Relaxed surfaces of Zr8Rh4B19 (P-3m1)

Miller indices refer to the conventional cell with roughly a = 3.2 Å, c = 37.3 Å. A slab's termination, or an adsorbate's site, needn't be the most stable one. Unless it was free, the lattice is the bulk crystal's, which may come from another functional.

A (0001) slab (19 B, 4 Rh and 8 Zr atoms), relaxed in r2SCAN with the first 24 atoms held:
31
Lattice="3.1766 0 0 -1.5883 2.751 0 0 0 49.973" pbc="T T F"
Rh 0 0 11.646
B 1.588 0.917 12.855
B 0 1.834 12.89
Zr 0 0 14.63
B 1.588 0.917 16.419
B 0 1.834 16.423
Zr 0 0 18.202
B 1.588 0.917 19.969
B 0 1.834 19.971
Zr 0 0 21.741
B 1.588 0.917 23.515
B 0 1.834 23.515
Zr 0 0 25.29
B 1.588 0.917 27.06
B 0 1.834 27.06
Zr 0 0 28.83
B 1.588 0.917 30.604
B 0 1.834 30.604
Zr 0 0 32.379
B 1.588 0.917 34.149
B 0 1.834 34.15
Zr 0 0 35.918
B 1.588 0.917 37.696
B 0 1.834 37.701
Rh 0 1.834 7.523
B 0 0 8.512
Rh 1.588 0.917 9.564
Zr 0 0 39.464
B 1.588 0.917 41.303
B 0 1.834 41.304
Rh 0 0 42.424
